Relaxed crystal structures

MgZn2Te3 (Cmc21), relaxed in r2SCAN+rVV10:
{"group": "Cmc2_1", "cell": {"a": 13.149, "b": 7.587, "c": 7.18}, "sites": [["Mg", "4a", 0, 0.3307, 0], ["Zn", "8b", 0.169, 0.8363, 0.0013], ["Te", "4a", 0, 0.3185, 0.387], ["Te", "8b", 0.1736, 0.8394, 0.3695]]}
